Relaxed surfaces of SnCa2O6C6N6 (R-3)

Miller indices refer to the conventional cell with roughly a = 6.7 Å, c = 18.8 Å. A slab's termination, or an adsorbate's site, needn't be the most stable one. Unless it was free, the lattice is the bulk crystal's, which may come from another functional.

A (0001) slab (24 C, 8 Ca, 24 N, 24 O and 4 Sn atoms), relaxed in r2SCAN with the first 38 atoms held:
84
Lattice="6.7177 0 0 0 11.6354 0 0 0 27.389" pbc="T T F"
O 0.796 2.36 11.889
O 5.005 3.948 11.889
O 0.917 5.327 11.889
O 4.155 8.178 11.889
O 1.646 9.766 11.889
O 4.275 11.145 11.889
C 3.802 0.705 12.032
C 2.068 2.173 12.032
C 4.207 2.94 12.032
C 0.443 6.522 12.032
C 5.427 7.991 12.032
C 0.848 8.758 12.032
N 2.471 0.889 12.075
N 4.712 1.696 12.075
N 2.893 3.233 12.075
N 5.83 6.707 12.075
N 1.353 7.514 12.075
N 6.252 9.05 12.075
Sn 0 3.878 13.694
Sn 3.359 9.696 13.694
N 5.365 0.243 15.314
N 0.887 1.05 15.314
N 3.825 4.524 15.314
N 2.006 6.061 15.314
N 4.246 6.868 15.314
N 0.466 10.342 15.314
C 6.275 1.235 15.357
C 2.511 4.817 15.357
C 4.649 5.584 15.357
C 2.916 7.052 15.357
C 5.87 10.635 15.357
C 1.291 11.401 15.357
O 5.801 2.43 15.5
O 1.713 3.809 15.5
O 5.921 5.397 15.5
O 2.442 8.248 15.5
O 5.072 9.627 15.5
O 2.563 11.214 15.5
Sn 6.634 11.605 7.854
N 1.956 2.184 9.015
N 0.899 8.803 9.008
N 3.713 0.587 9.089
C 2.422 0.95 9.074
N 0.466 6.465 9.136
C 1.318 7.502 9.14
C 6.305 8.965 9.109
C 4.558 1.632 9.155
N 4.228 2.913 9.178
C 2.887 3.176 9.175
C 5.862 6.749 9.208
N 5.374 8.025 9.18
O 5.833 10.212 9.221
O 1.567 11.585 9.188
O 5.85 1.365 9.259
O 2.439 4.325 9.407
O 5.088 5.764 9.407
O 2.556 7.352 9.37
Ca 0.001 4.047 10.013
Ca 3.363 9.529 10.025
Ca 3.358 5.821 11.018
Ca 6.703 11.631 11.386
Ca 3.374 1.944 16.003
Ca 0.001 7.754 16.371
Ca 6.714 4.045 17.364
Ca 3.358 9.527 17.376
O 0.803 6.222 18.019
O 4.988 7.811 17.982
O 0.92 9.25 17.981
O 4.227 0.574 18.13
C 5.518 0.307 18.234
O 1.792 1.99 18.201
O 4.244 3.363 18.167
N 4.703 5.55 18.209
C 2.041 6.072 18.249
C 4.214 6.826 18.181
C 0.471 10.399 18.214
N 5.848 10.661 18.211
C 0.937 0.99 18.315
N 6.363 1.353 18.3
C 3.771 4.609 18.28
N 2.893 7.11 18.253
N 2.46 4.771 18.381
N 1.403 11.391 18.374
Sn 3.443 1.97 19.535

A (01-15) slab (24 C, 8 Ca, 24 N, 24 O and 4 Sn atoms), relaxed in r2SCAN with the first 34 atoms held:
84
Lattice="6.7177 0 0 3.3588 11.5006 0 0 0 27.5253" pbc="T T F"
O 4.155 2.821 11.492
C 5.427 2.741 11.714
C 6.275 8.642 11.893
N 1.353 2.361 12.006
N 7.605 8.464 11.957
Ca 3.359 0.449 12.162
Sn 3.359 5.072 12.198
Ca 3.359 9.696 12.235
N 5.83 1.681 12.44
N 5.365 7.784 12.39
C 0.443 1.503 12.504
C 8.008 7.404 12.683
O 2.563 7.323 12.905
O 0.917 0.418 13.025
C 5.87 6.758 13.095
N 7.183 6.488 13.217
O 5.072 5.985 13.758
O 8.364 10.755 13.767
N 6.252 10.253 14.308
C 7.566 9.983 14.43
O 2.442 4.822 14.5
O 4.155 9.417 14.621
C 5.427 9.336 14.842
C 2.916 3.737 15.022
N 4.246 3.559 15.085
N 8.071 8.957 15.135
Sn 6.718 0.167 15.327
Ca 3.359 7.045 15.291
Ca 6.718 4.791 15.363
N 2.006 2.879 15.519
C 7.16 8.098 15.632
N 5.83 8.277 15.569
C 4.649 2.499 15.811
O 5.921 2.418 16.033
O 6.022 3.129 8.163
C 6.404 2.048 8.709
N 2.074 6.087 8.745
O 4.655 9.119 8.697
O 3.889 4.7 8.81
C 3.406 5.889 8.788
N 4.328 6.868 8.832
N 1.003 1.789 8.881
C 3.861 8.141 8.852
C 8.437 7.363 8.993
Ca 3.428 2.573 9.148
Ca 6.314 5.263 9.129
N 2.543 8.408 9.056
Sn 6.712 9.764 9.055
N 5.429 1.218 9.192
O 7.159 7.55 9.181
C 1.283 0.737 9.678
C 5.823 0.217 10.006
O 2.538 0.574 9.954
N 3.751 11.426 10.245
O 8.325 11.035 10.677
O 1.632 4.329 10.899
N 6.238 3.682 11.214
O 5.827 9.68 11.263
C 7.56 3.45 11.399
C 2.517 1.79 16.126
N 3.838 1.558 16.312
O 7.608 7.061 16.263
O 1.727 0.911 16.627
O 5.11 5.706 16.848
N 2.967 5.314 17.28
C 4.254 5.023 17.519
O 7.539 4.666 17.571
C 2.076 4.503 17.847
N 4.648 4.022 18.334
O 6.276 9.19 18.344
Ca 6.648 2.667 18.378
Ca 7.121 11.478 18.397
Sn 6.724 6.976 18.471
N 4.174 8.332 18.469
C 4.998 9.377 18.533
N 2.356 3.45 18.644
O 6.187 0.539 18.715
C 2.857 8.599 18.673
N 9.107 9.872 18.693
C 3.312 10.851 18.738
C 3.673 3.192 18.817
O 8.78 7.622 18.828
N 4.644 10.653 18.78
O 4.055 2.111 19.362
